Relaxed surfaces of MnIrO4 (Cmmm)

Miller indices refer to the conventional cell with roughly a = 6.3 Å, b = 6.3 Å, c = 3.0 Å. A slab's termination, or an adsorbate's site, needn't be the most stable one. Unless it was free, the lattice is the bulk crystal's, which may come from another functional.

A (100) slab (4 Ir, 4 Mn and 16 O atoms, net moment 8.5 μB), relaxed in r2SCAN:
24
Lattice="3.0636 0 0 0 6.2692 0 0 0 26.2505" pbc="T T F"
O 0 0 7.105
O 1.532 1.95 8.244
O 1.532 4.319 8.244
Ir 1.532 0 8.303
Mn 0 3.135 8.407
O 0 0 9.596
O 0 3.135 10.381
Mn 0 0 11.481
O 1.532 1.201 11.528
O 1.532 5.068 11.528
Ir 1.532 3.135 11.619
O 0 3.135 12.866
O 0 0 13.384
Ir 1.532 0 14.632
O 1.532 1.934 14.722
O 1.532 4.336 14.722
Mn 0 3.135 14.769
O 0 0 15.869
O 0 3.135 16.655
Mn 0 0 17.843
Ir 1.532 3.135 17.947
O 1.532 1.184 18.007
O 1.532 5.085 18.007
O 0 3.135 19.145

A (111) slab (5 Ir, 5 Mn and 20 O atoms, net moment 10.3 μB), relaxed in r2SCAN:
30
Lattice="4.4374 0 0 0.0089 5.3922 0 0 0 25.9606" pbc="T T F"
O 0.82 0.186 7.231
O 1.297 2.828 7.211
Mn 0.092 1.694 7.996
Ir 2.065 4.365 7.957
O 3.056 0.628 8.662
O 3.57 3.309 8.703
O 1.385 4.548 9.74
O 0.817 1.877 9.774
Ir 2.23 0.782 10.453
Mn 4.391 3.465 10.455
O 3.076 2.391 11.214
O 3.63 5.065 11.215
O 0.82 3.624 12.204
O 1.374 0.889 12.251
Ir 2.214 2.526 12.98
Mn 4.437 5.222 12.98
O 3.055 4.162 13.71
O 3.609 1.427 13.756
O 1.352 2.66 14.747
O 0.807 5.378 14.746
Mn 0.037 1.586 15.505
Ir 2.198 4.269 15.507
O 3.044 0.503 16.221
O 3.612 3.174 16.186
O 0.858 1.742 17.257
O 1.372 4.423 17.298
Ir 2.364 0.686 18.003
Mn 4.337 3.357 17.964
O 3.132 2.223 18.749
O 3.609 4.865 18.73

A (310) slab (6 Ir, 6 Mn and 24 O atoms, net moment 12.8 μB), relaxed in r2SCAN with the first 16 atoms held:
36
Lattice="3.0636 0 0 0 9.9145 0 0 0 26.8128" pbc="T T F"
O 0 8.534 11.132
Mn 0 1.99 11.328
O 0 5.36 11.525
O 1.532 0.852 11.709
Ir 1.532 8.931 12.321
O 1.532 7.096 12.934
O 0 2.588 13.118
Mn 0 5.958 13.314
O 0 9.329 13.511
O 1.532 4.82 13.695
Ir 1.532 2.985 14.308
O 1.532 1.15 14.92
O 0 6.556 15.104
Mn 0 0.012 15.301
O 0 3.382 15.497
O 1.532 8.788 15.681
O 0 0.977 7.165
Ir 1.532 0.953 8.341
O 1.532 8.99 8.668
O 0 4.458 9.187
Mn 0 7.889 9.291
O 1.532 6.718 9.519
O 0 1.335 9.555
Ir 1.532 4.939 10.302
O 1.532 3.109 10.979
Ir 1.532 6.946 16.296
O 0 0.655 17.101
O 1.532 5.194 17.116
Mn 0 3.999 17.355
O 0 7.426 17.446
O 1.532 2.928 17.86
Ir 1.532 1.024 18.343
O 1.532 9.125 18.975
Mn 0 7.886 19.257
O 0 1.413 19.468
O 1.532 6.973 19.797

A (311) slab (7 Ir, 7 Mn and 28 O atoms, net moment 14.8 μB), relaxed in r2SCAN:
42
Lattice="5.3923 0 0 -1.9038 6.713 0 0 0 25.3478" pbc="T T F"
O 1.803 0.216 7.137
O 2.435 6.374 7.579
Ir 0.743 5.33 7.733
Mn 1.849 1.861 7.825
O -0.756 4.179 7.812
O 1.971 3.774 8.054
O 3.459 1.963 8.789
O 0.621 1.573 9.196
Mn 3.557 3.845 9.238
Ir 4.445 0.415 9.341
O 0.947 6.012 9.508
O 3.674 5.65 9.875
O -0.324 3.82 10.477
O 2.394 3.473 10.823
Ir 0.784 2.328 11.015
Mn -0.186 5.663 11.034
O 4.581 1.177 11.197
O 1.9 0.826 11.516
O 1.398 5.696 12.135
O -1.267 5.344 12.515
Mn 3.474 0.854 12.674
Ir 2.522 4.211 12.674
O 0.918 3.077 12.833
O 3.646 2.725 13.213
O 5.048 0.882 13.832
O 2.366 0.531 14.151
Mn -0.163 2.758 14.313
Ir -1.132 6.093 14.333
O 2.65 4.948 14.524
O -0.025 4.601 14.871
O 1.369 2.771 15.473
O 4.096 2.409 15.839
Ir 2.502 1.293 16.007
Mn 1.486 4.576 16.11
O 0.934 0.135 16.152
O 1.585 6.458 16.559
O 3.073 4.647 17.293
O 0.408 4.242 17.536
Mn 3.195 6.56 17.523
Ir 4.3 3.091 17.615
O 2.609 2.047 17.769
O -0.248 1.492 18.211

A (110) slab (6 Ir, 6 Mn and 24 O atoms, net moment 12.6 μB), relaxed in r2SCAN:
36
Lattice="5.3923 0 0 1.9112 5.0422 0 0 0 27.6323" pbc="T T F"
Mn 7.132 4.924 7.567
O 3.695 0.612 7.859
O 1.882 3.238 7.859
O 1.113 0.768 8.443
O 4.68 3.231 8.607
Ir 6.33 2.538 9.357
Ir 4.617 5.02 9.357
O 2.591 1.789 10.207
O 6.274 4.331 10.191
O 5.268 1.759 10.807
O 3.512 4.303 10.807
Mn 0.014 0.01 11.604
Mn 3.65 2.52 11.573
O 3.8 0.759 12.399
O 2.057 3.284 12.399
O 1.076 0.743 12.975
O 4.726 3.263 12.967
Ir 2.709 0.005 13.816
Ir 0.965 2.531 13.816
O 2.597 1.793 14.657
O 6.251 4.316 14.666
O 5.266 1.777 15.233
O 3.528 4.295 15.233
Mn 3.66 2.527 16.028
Mn 0.024 0.017 16.06
O 3.798 0.777 16.826
O 2.072 3.276 16.826
O 1.082 0.747 17.426
O 4.704 3.247 17.441
Ir 6.36 2.559 18.275
Ir 4.647 5.041 18.275
O 6.297 4.347 19.025
O 2.561 1.768 19.189
O 5.371 1.924 19.773
O 3.703 4.341 19.773
Mn 3.845 2.655 20.066

A (131) slab (7 Ir, 7 Mn and 28 O atoms, net moment 14.3 μB), relaxed in r2SCAN:
42
Lattice="5.3923 0 0 1.9185 6.7206 0 0 0 25.3079" pbc="T T F"
O 4.504 3.387 7.044
O 2.006 2.97 7.684
Ir 4.603 5.081 7.736
Mn 3.587 1.952 7.792
O 5.063 0.902 7.867
O 2.486 0.356 7.987
O 2.872 5.269 8.535
Ir 0.902 0.416 9.21
O 5.803 4.926 9.161
Mn 1.926 3.698 9.287
O 3.533 2.699 9.522
O 0.876 2.281 9.913
O 4.774 0.408 10.511
O 4.016 6.708 10.685
Ir 4.638 2.306 11.048
Mn 5.576 5.675 10.967
O 1.775 4.545 11.082
O 4.504 4.214 11.536
O 3.009 2.308 12.167
O 5.727 1.987 12.599
Mn 1.904 0.853 12.654
Ir 2.863 4.213 12.654
O 5.391 6.439 12.709
O 2.717 6.119 13.141
O 1.223 4.212 13.772
O 3.951 3.882 14.226
Mn 5.543 2.752 14.341
Ir 6.48 6.12 14.26
O 1.71 1.719 14.623
O 4.426 1.298 14.797
O 4.85 6.146 15.394
O 2.193 5.727 15.786
Mn 3.8 4.729 16.021
Ir 2.906 1.291 16.098
O 5.315 3.5 16.147
O 2.854 3.158 16.773
O 1.322 1.35 17.321
O 4.137 0.804 17.441
Mn 2.14 6.474 17.516
Ir 1.124 3.346 17.572
O 3.72 5.456 17.624
O 6.615 5.04 18.264

A (210) slab (8 Ir, 8 Mn and 32 O atoms, net moment 17.2 μB), relaxed in r2SCAN with the first 20 atoms held:
48
Lattice="3.0636 0 0 0 14.024 0 0 0 27.2112" pbc="T T F"
O 1.532 8.096 11.372
O 0 10.387 11.627
Ir 1.532 0.011 11.91
Mn 0 7.023 11.91
O 0 3.659 12.193
O 1.532 5.951 12.447
O 1.532 12.305 12.776
O 0 0.573 13.031
Ir 1.532 4.221 13.314
Mn 0 11.233 13.314
O 0 7.869 13.597
O 1.532 10.16 13.851
O 1.532 2.491 14.18
O 0 4.782 14.435
Mn 0 1.418 14.718
Ir 1.532 8.43 14.718
O 0 12.078 15.001
O 1.532 0.346 15.255
O 1.532 6.7 15.585
O 0 8.992 15.839
O 1.532 9.306 7.039
Mn 0 8.479 7.703
O 0 5.043 7.985
O 1.532 7.294 8.161
O 1.532 13.52 8.441
Ir 1.532 5.587 9.043
Mn 0 12.691 9.094
O 0 9.216 9.428
O 1.532 11.488 9.547
O 1.532 3.77 9.791
O 0 6.133 10.219
Mn 0 2.781 10.442
Ir 1.532 9.836 10.505
O 1.532 1.631 10.848
O 0 13.394 10.836
Mn 0 5.662 16.118
Ir 1.532 12.658 16.157
O 0 2.219 16.415
O 1.532 4.563 16.698
O 1.532 10.999 17.168
O 0 13.261 17.211
Ir 1.532 2.845 17.512
Mn 0 9.886 17.571
O 0 6.538 17.799
O 1.532 8.897 18.357
O 0 3.136 18.652
Ir 1.532 7.09 18.951
O 0 7.223 20.122

A (241) slab (9 Ir, 9 Mn and 36 O atoms, net moment 20.2 μB), relaxed in r2SCAN with the first 18 atoms held:
54
Lattice="5.3923 0 0 0.1779 8.7733 0 0 0 25.4577" pbc="T T F"
Mn 0.171 6.525 10.985
O 1.738 5.423 11.324
O 4.744 1.255 11.494
Ir 4.604 3.225 11.623
O 4.464 5.196 11.752
O 2.077 1.028 11.922
Mn 3.822 8.699 12.261
O 5.39 7.598 12.599
O 3.003 3.43 12.77
Ir 2.863 5.4 12.898
O 2.723 7.371 13.027
O 0.336 3.203 13.197
Mn 1.904 2.101 13.536
O 3.472 0.999 13.874
O 1.262 5.605 14.045
Ir 1.123 7.575 14.173
O 0.805 0.772 14.302
O 3.988 5.377 14.472
O 4.498 3.45 7.322
O 1.884 7.48 7.356
O 4.505 7.2 7.793
Ir 4.652 5.166 7.872
Mn 0.492 8.383 7.966
O 1.998 3.34 8.195
Mn 3.498 2.273 8.41
O 5.074 1.168 8.731
O 3.099 5.622 8.946
O 2.437 0.792 9.024
Ir 2.913 7.56 8.98
O 0.425 5.424 9.337
Mn 1.938 4.282 9.71
O 1.174 7.833 10.021
O 3.451 3.266 10.122
Ir 0.929 1.062 10.327
O 0.802 3.026 10.499
O 3.991 7.637 10.634
Mn 0.168 4.247 14.773
O 1.723 3.168 15.162
O 4.89 7.801 15.277
Ir 4.659 0.986 15.543
O 4.472 2.934 15.597
O 2.224 7.515 15.694
Mn 3.769 6.551 16.079
O 5.309 5.37 16.41
O 3.061 1.223 16.706
O 2.666 5.167 16.797
Ir 2.917 3.22 16.856
O 0.431 0.777 16.971
Mn 2.143 8.545 17.358
O 3.692 7.492 17.576
Ir 1.069 5.467 17.847
O 1.379 3.618 18.041
O 4.008 3.283 18.249
O 1.219 7.204 18.38

A (130) slab (12 Ir, 12 Mn and 48 O atoms, net moment 26 μB), relaxed in r2SCAN:
72
Lattice="6.1272 0 0 0 9.9304 0 0 0 26.2173" pbc="T T F"
O 0 1.99 7.44
O 3.064 2.069 7.483
Mn 0 0.144 7.63
Ir 1.555 3.063 8.143
Ir 4.573 3.063 8.143
O 1.529 6.346 8.108
O 4.598 6.346 8.108
O 1.461 9.445 8.333
O 4.666 9.445 8.333
O 0 4.223 8.473
O 3.064 4.226 8.523
Mn 0 5.993 9.114
Mn 3.064 6.013 9.113
O 0 7.735 9.846
O 3.064 7.75 9.795
O 1.526 2.353 9.91
O 4.601 2.353 9.91
Ir 1.535 8.932 10.138
Ir 4.592 8.932 10.138
O 1.533 5.562 10.318
O 4.594 5.562 10.318
O 0 0.199 10.522
O 3.064 0.197 10.513
Mn 0 1.985 11.129
Mn 3.064 1.98 11.12
O 0 3.777 11.73
O 3.064 3.773 11.736
O 1.548 8.339 12.001
O 4.579 8.339 12.001
Ir 1.531 4.967 12.125
Ir 4.596 4.967 12.125
O 1.538 1.617 12.236
O 4.589 1.617 12.236
O 0 6.154 12.523
O 3.064 6.15 12.532
Mn 0 7.951 13.11
Mn 3.064 7.952 13.107
O 3.064 9.749 13.694
O 0 9.753 13.685
O 1.525 4.356 13.982
O 4.602 4.356 13.982
Ir 1.532 1.006 14.093
Ir 4.595 1.006 14.093
O 1.515 7.564 14.216
O 4.612 7.564 14.216
O 0 2.199 14.481
O 3.064 2.196 14.487
Mn 0 3.993 15.098
Mn 3.064 3.988 15.088
O 0 5.776 15.704
O 3.064 5.773 15.695
O 1.531 0.41 15.899
O 4.597 0.41 15.899
Ir 1.528 6.971 16.08
Ir 4.599 6.971 16.08
O 1.537 3.619 16.307
O 4.59 3.619 16.307
O 0 8.153 16.422
O 3.064 8.168 16.372
Mn 0 9.89 17.104
Mn 3.064 9.91 17.103
O 0 1.747 17.694
O 3.064 1.749 17.744
O 1.602 6.458 17.885
O 4.525 6.458 17.885
Ir 1.509 2.91 18.074
Ir 4.618 2.91 18.074
O 1.534 9.557 18.11
O 4.593 9.557 18.11
Mn 3.064 5.828 18.587
O 0 3.903 18.734
O 3.064 3.983 18.777

A (310) slab (12 Ir, 12 Mn and 48 O atoms, net moment 26.3 μB), relaxed in r2SCAN:
72
Lattice="6.1272 0 0 0 9.9145 0 0 0 26.2365" pbc="T T F"
O 1.532 8.937 7.289
O 4.595 8.839 7.586
Ir 1.532 0.796 7.689
O 0.019 4.489 7.976
O 3.044 4.489 7.976
Mn 3.139 7.863 8.123
Mn 6.052 7.863 8.123
O 0.095 1.695 8.203
O 2.969 1.695 8.203
O 4.595 6.63 8.29
O 1.532 6.765 8.377
Ir 1.532 4.942 9.087
Ir 4.595 4.894 9.095
O 4.595 3.124 9.84
O 1.532 3.179 9.896
O 0.006 8.564 9.957
O 3.058 8.564 9.957
Mn 3.069 2.006 10.132
Mn 6.121 2.006 10.132
O 3.07 5.416 10.272
O 6.121 5.416 10.272
O 4.595 0.831 10.426
O 1.532 0.857 10.533
Ir 4.595 8.958 11.147
Ir 1.532 8.946 11.159
O 1.532 7.105 11.749
O 4.595 7.118 11.756
O 3.074 2.538 11.966
O 6.116 2.538 11.966
Mn 3.064 5.954 12.076
Mn 6.126 5.954 12.076
O 3.068 9.361 12.34
O 6.123 9.361 12.34
O 1.532 4.799 12.432
O 4.595 4.804 12.439
Ir 1.532 2.98 13.108
Ir 4.595 2.99 13.128
O 1.532 1.166 13.798
O 4.595 1.171 13.804
O 0.004 6.524 13.896
O 3.06 6.524 13.896
Mn 0.001 0.017 14.161
Mn 3.063 0.017 14.161
O 0.011 3.433 14.27
O 3.053 3.433 14.27
O 1.532 8.767 14.481
O 4.595 8.78 14.487
Ir 1.532 6.926 15.089
Ir 4.595 6.939 15.077
O 4.595 5.113 15.704
O 1.532 5.139 15.81
O 0.006 0.554 15.964
O 3.057 0.554 15.964
Mn 0.006 3.964 16.105
Mn 3.058 3.964 16.105
O 4.595 2.792 16.34
O 3.069 7.321 16.28
O 6.122 7.321 16.28
O 1.532 2.846 16.396
Ir 4.595 1.028 17.149
Ir 1.532 1.077 17.141
O 4.595 9.12 17.86
O 1.532 9.255 17.946
O 3.158 4.275 18.034
O 6.032 4.275 18.034
Mn 0.076 8.021 18.114
Mn 2.988 8.021 18.114
O 3.083 1.481 18.26
O 6.108 1.481 18.26
Ir 4.595 5.175 18.548
O 1.532 7.045 18.65
O 4.595 6.948 18.948
